Relaxed structures: I4/mmm In(101) on P-3m1 Ti2O(01-11)

7 cells of In(101) on 4 of Ti2O(01-11), with [13-1] along [1-213]; the film is strained by −1.0% and −2.7% in the plane and +3.2% along its normal. The learned potential PET-MAD placed the film on the substrate, for up to three pairs of terminations. DFT then relaxed up to 6 Å on each side of the interface, with the rest of the substrate held and the rest of the film rigid, and the same atoms of each slab alone.

The interface (In35O24Ti48), relaxed in r2SCAN+rVV10:
107
Lattice="-1.4741 5.4488 0 -10.3184 -5.4488 0 0 0 38.4" pbc="T T F"
O -10.315 -4.791 6.656
Ti -8.84 -3.376 6.745
O -8.841 0.658 6.656
O -5.893 0.658 6.656
O -2.945 0.658 6.656
Ti -7.366 2.073 6.745
Ti -4.418 2.073 6.745
Ti -1.47 2.073 6.745
Ti -10.321 -0.86 6.99
Ti -7.373 -0.86 6.99
Ti -4.425 -0.86 6.99
Ti -2.951 4.588 6.99
Ti -10.318 -4.605 8.889
Ti -8.844 0.844 8.889
Ti -5.895 0.844 8.889
Ti -2.947 0.844 8.889
O -10.32 -0.68 9.053
O -7.372 -0.68 9.053
O -4.424 -0.68 9.053
O -1.475 -0.68 9.053
Ti -8.848 -2.188 9.183
Ti -5.9 -2.188 9.183
Ti -4.426 3.261 9.183
Ti -1.478 3.261 9.183
Ti -10.318 -0.322 11.144
Ti -7.37 -0.322 11.144
Ti -4.422 -0.322 11.144
Ti -1.474 -0.322 11.144
O -8.844 -1.86 11.277
O -5.896 -1.86 11.277
O -4.422 3.589 11.277
O -1.474 3.589 11.277
Ti -10.318 -3.404 11.421
Ti -7.37 -3.404 11.421
Ti -5.896 2.044 11.421
Ti -2.948 2.044 11.421
Ti -8.844 -1.512 13.389
Ti -5.896 -1.512 13.389
Ti -2.948 -1.512 13.389
Ti -1.474 3.937 13.389
O -7.375 -3.05 13.543
O -5.898 2.399 13.537
O -2.946 2.4 13.546
O -10.32 -3.048 13.554
Ti -8.85 -4.576 13.682
Ti -7.375 0.871 13.666
Ti -4.417 0.874 13.669
Ti -1.468 0.874 13.683
Ti -5.897 2.747 15.637
Ti -10.32 -2.705 15.684
Ti -7.393 -2.71 15.655
Ti -2.945 2.748 15.661
O -8.852 -4.246 15.838
O -7.376 1.192 15.759
O -4.423 1.194 15.781
O -1.479 1.203 15.825
Ti -5.898 -0.361 15.88
Ti -2.95 -0.352 15.903
Ti -8.856 -0.349 15.908
Ti -1.479 5.104 15.921
Ti -7.353 1.404 17.79
Ti -4.436 1.423 17.837
O -5.903 -0.064 17.913
O -2.993 -0.052 17.941
O -8.825 -0.044 17.949
Ti -1.499 1.433 17.927
Ti -8.819 -3.996 17.996
O -1.506 5.428 17.952
Ti -7.36 -1.51 18.204
Ti -4.45 -1.516 18.218
Ti -10.332 -1.435 18.228
Ti -2.991 3.971 18.223
In -6.058 -3.152 20.415
In -4.483 2.595 20.459
In -1.479 2.82 20.486
In -8.821 -2.301 20.6
In -5.692 -0.168 20.797
In -10.588 0.193 20.846
In -2.153 -0.022 20.867
In -8.093 1.68 23.333
In -4.939 2.459 23.434
In -8.91 -1.48 23.51
In -1.771 3.143 23.469
In -9.78 -4.617 23.641
In -5.803 -0.673 23.698
In -2.668 0.067 23.724
In -8.433 -3.399 26.369
In -5.274 -2.62 26.369
In -10.749 -1.063 26.369
In -7.591 -0.285 26.369
In -4.432 0.493 26.369
In -1.273 1.272 26.369
In -3.59 3.607 26.369
In -10.239 -2.882 29.106
In -7.08 -2.104 29.106
In -3.921 -1.325 29.106
In -9.397 0.231 29.106
In -6.238 1.01 29.106
In -3.079 1.788 29.106
In -2.237 4.902 29.106
In -9.728 -4.711 31.867
In -8.886 -1.598 31.867
In -5.727 -0.819 31.867
In -2.568 -0.041 31.867
In -8.043 1.516 31.867
In -4.885 2.294 31.867
In -1.726 3.073 31.867

The strained slab of I4/mmm In(101) alone (In35), relaxed in r2SCAN+rVV10:
35
Lattice="-1.4741 5.4488 0 -10.3184 -5.4488 0 0 0 24" pbc="T T F"
In -10.303 -2.797 6.32
In -7.145 -2.02 6.319
In -3.987 -1.242 6.316
In -9.463 0.316 6.321
In -6.303 1.093 6.323
In -3.144 1.873 6.319
In -2.304 4.986 6.319
In -8.891 -1.528 9.149
In -2.578 0.035 9.147
In -4.89 2.368 9.15
In -9.738 -4.637 9.15
In -5.733 -0.751 9.15
In -8.05 1.583 9.151
In -1.733 3.15 9.151
In -8.402 -3.314 11.989
In -5.243 -2.536 11.989
In -10.718 -0.979 11.989
In -7.559 -0.2 11.989
In -4.401 0.578 11.989
In -1.242 1.356 11.989
In -3.558 3.692 11.989
In -10.207 -2.798 14.726
In -7.049 -2.019 14.726
In -3.89 -1.241 14.726
In -9.365 0.316 14.726
In -6.206 1.094 14.726
In -3.048 1.873 14.726
In -2.205 4.986 14.726
In -9.697 -4.627 17.487
In -8.854 -1.513 17.487
In -5.696 -0.735 17.487
In -2.537 0.044 17.487
In -8.012 1.601 17.487
In -4.853 2.379 17.487
In -1.695 3.157 17.487
